Relaxed structures from a DFT study of the reaction Ge2H6(g) → GeH3* + GeH3* (dissociative adsorption; GeH3 goes to the Si atom and GeH3 to the Sn atom) at the two atoms of one dimer (bare Si and bare Sn) on otherwise H-covered Si(001)-2×1

They can include metastable forms and reference structures, such as a clean host or a free molecule. Learned potentials proposed many of the starting structures, and made any amorphous part.

A slab (Ge2H52Si111Sn), relaxed in r2SCAN+rVV10 with the first 64 atoms held:
166
Lattice="15.3748 0 0 0 15.3748 0 0 0 27.5" pbc="T T F"
H 1.922 0.789 6
H 5.766 0.789 6
H 9.609 0.789 6
H 13.453 0.789 6
H 1.922 3.055 6
H 5.766 3.055 6
H 9.609 3.055 6
H 13.453 3.055 6
H 1.922 4.633 6
H 5.766 4.633 6
H 9.609 4.633 6
H 13.453 4.633 6
H 1.922 6.899 6
H 5.766 6.899 6
H 9.609 6.899 6
H 13.453 6.899 6
H 1.922 8.476 6
H 5.766 8.476 6
H 9.609 8.476 6
H 13.453 8.476 6
H 1.922 10.742 6
H 5.766 10.742 6
H 9.609 10.742 6
H 13.453 10.742 6
H 1.922 12.32 6
H 5.766 12.32 6
H 9.609 12.32 6
H 13.453 12.32 6
H 1.922 14.586 6
H 5.766 14.586 6
H 9.609 14.586 6
H 13.453 14.586 6
Si 1.922 1.922 6.968
Si 5.766 1.922 6.968
Si 9.609 1.922 6.968
Si 13.453 1.922 6.968
Si 1.922 5.766 6.968
Si 5.766 5.766 6.968
Si 9.609 5.766 6.968
Si 13.453 5.766 6.968
Si 1.922 9.609 6.968
Si 5.766 9.609 6.968
Si 9.609 9.609 6.968
Si 13.453 9.609 6.968
Si 1.922 13.453 6.968
Si 5.766 13.453 6.968
Si 9.609 13.453 6.968
Si 13.453 13.453 6.968
Si 0 1.922 8.327
Si 3.844 1.922 8.327
Si 7.687 1.922 8.327
Si 11.531 1.922 8.327
Si 0 5.766 8.327
Si 3.844 5.766 8.327
Si 7.687 5.766 8.327
Si 11.531 5.766 8.327
Si 0 9.609 8.327
Si 3.844 9.609 8.327
Si 7.687 9.609 8.327
Si 11.531 9.609 8.327
Si 0 13.453 8.327
Si 3.844 13.453 8.327
Si 7.687 13.453 8.327
Si 11.531 13.453 8.327
Si 3.877 0 9.685
Si 7.652 0 9.681
Si 11.563 -0.001 9.681
Si 15.343 -0.001 9.68
Si 3.875 3.843 9.684
Si 7.657 3.846 9.688
Si 11.555 3.846 9.689
Si 15.34 3.842 9.68
Si 3.876 7.686 9.684
Si 7.662 7.687 9.689
Si 11.567 7.686 9.685
Si 15.338 7.687 9.686
Si 3.876 11.532 9.682
Si 7.659 11.53 9.686
Si 11.564 11.532 9.683
Si 15.343 11.533 9.68
Si 9.606 0.003 10.951
Si 1.919 3.84 10.955
Si 9.602 3.862 10.979
Si 1.922 7.684 10.958
Si 9.616 7.689 10.969
Si 1.923 11.53 10.956
Si 9.612 11.527 10.964
Si 1.921 15.37 10.955
Si 5.766 0 11.128
Si 5.764 3.841 11.125
Si 13.452 3.842 11.117
Si 5.767 7.684 11.125
Si 13.452 7.688 11.132
Si 5.765 11.534 11.122
Si 13.457 11.533 11.117
Si 13.455 15.372 11.116
Si 1.916 1.917 12.269
Si 9.608 1.923 12.27
Si 1.916 5.76 12.274
Si 9.643 5.787 12.317
Si 1.92 9.607 12.272
Si 9.661 9.605 12.289
Si 1.922 13.45 12.274
Si 9.612 13.458 12.268
Si 5.766 1.923 12.531
Si 13.448 1.916 12.513
Si 5.756 5.763 12.529
Si 13.434 5.754 12.52
Si 5.761 9.609 12.519
Si 13.441 9.623 12.521
Si 5.768 13.452 12.53
Si 13.454 13.455 12.518
Si 0.089 5.759 13.749
Si 7.802 9.638 13.739
Si 0.099 1.913 13.757
Si 3.728 1.914 13.761
Si 7.8 1.923 13.769
Si 11.424 1.907 13.755
Si 3.725 5.753 13.778
Si 7.779 5.751 13.785
Si 11.448 5.789 13.813
Si 0.098 9.613 13.753
Si 3.733 9.607 13.769
Si 11.451 9.593 13.805
Si 0.106 13.45 13.764
Si 3.735 13.45 13.768
Si 7.802 13.455 13.767
Si 11.426 13.47 13.757
Si 8.592 7.706 14.798
Si 8.413 0.001 14.989
Si 10.82 0.001 14.981
Si 0.69 3.839 14.972
Si 3.093 3.825 14.981
Si 8.448 3.835 14.99
Si 10.856 3.832 14.961
Si 0.683 7.683 14.967
Si 3.086 7.683 14.969
Si 0.712 11.526 14.983
Si 3.121 11.529 14.987
Si 8.445 11.537 14.977
Si 10.853 11.545 14.959
Si 0.712 15.372 14.983
Si 3.12 15.371 14.986
Sn 11.152 7.695 15.641
H 5.802 9.075 16.294
H 0.177 -0.001 16.377
H 3.656 0.002 16.38
H 7.876 -0.001 16.383
H 11.359 0.003 16.374
H 0.162 3.838 16.369
H 3.597 3.799 16.386
H 7.919 3.831 16.388
H 11.366 3.808 16.365
H 0.164 7.684 16.368
H 3.578 7.688 16.382
H 7.926 7.736 16.396
H 0.179 11.524 16.378
H 3.659 11.524 16.382
H 7.895 11.511 16.368
H 11.364 11.565 16.364
H 5.517 5.296 16.524
Ge 6.613 8.192 17.23
Ge 5.703 6.053 17.827
H 7.27 9.017 18.33
H 4.38 6.218 18.557
H 6.725 5.356 18.712

A slab (Ge2H52Si111Sn), relaxed in r2SCAN+rVV10 with the first 64 atoms held:
166
Lattice="15.3748 0 0 0 15.3748 0 0 0 27.5" pbc="T T F"
H 1.922 0.789 6
H 5.766 0.789 6
H 9.609 0.789 6
H 13.453 0.789 6
H 1.922 3.055 6
H 5.766 3.055 6
H 9.609 3.055 6
H 13.453 3.055 6
H 1.922 4.633 6
H 5.766 4.633 6
H 9.609 4.633 6
H 13.453 4.633 6
H 1.922 6.899 6
H 5.766 6.899 6
H 9.609 6.899 6
H 13.453 6.899 6
H 1.922 8.476 6
H 5.766 8.476 6
H 9.609 8.476 6
H 13.453 8.476 6
H 1.922 10.742 6
H 5.766 10.742 6
H 9.609 10.742 6
H 13.453 10.742 6
H 1.922 12.32 6
H 5.766 12.32 6
H 9.609 12.32 6
H 13.453 12.32 6
H 1.922 14.586 6
H 5.766 14.586 6
H 9.609 14.586 6
H 13.453 14.586 6
Si 1.922 1.922 6.968
Si 5.766 1.922 6.968
Si 9.609 1.922 6.968
Si 13.453 1.922 6.968
Si 1.922 5.766 6.968
Si 5.766 5.766 6.968
Si 9.609 5.766 6.968
Si 13.453 5.766 6.968
Si 1.922 9.609 6.968
Si 5.766 9.609 6.968
Si 9.609 9.609 6.968
Si 13.453 9.609 6.968
Si 1.922 13.453 6.968
Si 5.766 13.453 6.968
Si 9.609 13.453 6.968
Si 13.453 13.453 6.968
Si 0 1.922 8.327
Si 3.844 1.922 8.327
Si 7.687 1.922 8.327
Si 11.531 1.922 8.327
Si 0 5.766 8.327
Si 3.844 5.766 8.327
Si 7.687 5.766 8.327
Si 11.531 5.766 8.327
Si 0 9.609 8.327
Si 3.844 9.609 8.327
Si 7.687 9.609 8.327
Si 11.531 9.609 8.327
Si 0 13.453 8.327
Si 3.844 13.453 8.327
Si 7.687 13.453 8.327
Si 11.531 13.453 8.327
Si 3.876 0 9.684
Si 7.653 0 9.68
Si 11.566 -0.001 9.681
Si 15.344 0 9.681
Si 3.874 3.843 9.682
Si 7.659 3.845 9.686
Si 11.562 3.845 9.686
Si 15.341 3.843 9.682
Si 3.874 7.687 9.683
Si 7.663 7.687 9.688
Si 11.568 7.687 9.686
Si 15.336 7.687 9.687
Si 3.872 11.532 9.681
Si 7.657 11.53 9.686
Si 11.56 11.53 9.687
Si 15.339 11.532 9.682
Si 9.608 15.372 10.949
Si 1.922 0.001 10.958
Si 1.921 3.844 10.957
Si 9.61 3.854 10.97
Si 1.92 7.688 10.957
Si 9.617 7.685 10.968
Si 1.919 11.533 10.956
Si 9.606 11.519 10.971
Si 5.765 -0.001 11.124
Si 13.457 0 11.121
Si 5.764 3.84 11.119
Si 13.454 3.845 11.124
Si 5.767 7.687 11.118
Si 13.451 7.687 11.138
Si 5.762 11.538 11.117
Si 13.453 11.53 11.123
Si 1.922 1.923 12.274
Si 9.614 1.917 12.263
Si 1.919 5.766 12.274
Si 9.655 5.776 12.303
Si 1.916 9.611 12.271
Si 9.651 9.594 12.302
Si 1.92 13.453 12.274
Si 9.61 13.454 12.269
Si 5.764 1.922 12.523
Si 13.455 1.92 12.52
Si 5.757 5.764 12.516
Si 13.438 5.756 12.534
Si 5.751 9.613 12.51
Si 13.437 9.619 12.531
Si 5.766 13.453 12.528
Si 13.453 13.455 12.521
Si 7.789 5.747 13.75
Si 7.778 9.639 13.746
Si 0.108 1.922 13.766
Si 3.735 1.922 13.767
Si 7.8 1.916 13.752
Si 11.424 1.905 13.757
Si 0.101 5.763 13.76
Si 3.733 5.767 13.769
Si 11.443 5.789 13.821
Si 0.099 9.614 13.759
Si 3.729 9.614 13.765
Si 11.441 9.589 13.817
Si 0.107 13.454 13.766
Si 3.734 13.454 13.766
Si 7.798 13.453 13.765
Si 11.423 13.467 13.759
Si 8.557 7.697 14.798
Si 0.717 0 14.985
Si 3.125 0.001 14.986
Si 8.41 0.001 14.985
Si 10.817 -0.001 14.981
Si 0.715 3.846 14.985
Si 3.124 3.843 14.986
Si 8.435 3.83 14.967
Si 10.845 3.828 14.961
Si 0.7 7.69 14.977
Si 3.107 7.692 14.977
Si 0.713 11.53 14.984
Si 3.122 11.534 14.986
Si 8.434 11.537 14.982
Si 10.843 11.544 14.963
Sn 11.113 7.694 15.653
H 7.609 7.872 16.278
H 0.184 0 16.38
H 3.661 0.001 16.38
H 7.869 0.008 16.377
H 11.352 0.002 16.375
H 0.185 3.845 16.381
H 3.663 3.846 16.381
H 7.872 3.814 16.354
H 11.349 3.8 16.369
H 5.892 6.07 16.401
H 0.177 7.689 16.375
H 3.626 7.699 16.379
H 0.181 11.53 16.379
H 3.66 11.529 16.379
H 7.884 11.518 16.372
H 11.352 11.566 16.369
Ge 6.767 6.936 17.294
H 9.595 5.438 17.779
H 5.936 7.999 18.005
Ge 8.409 5.814 18.646
H 7.751 4.576 19.236
H 8.83 6.768 19.754
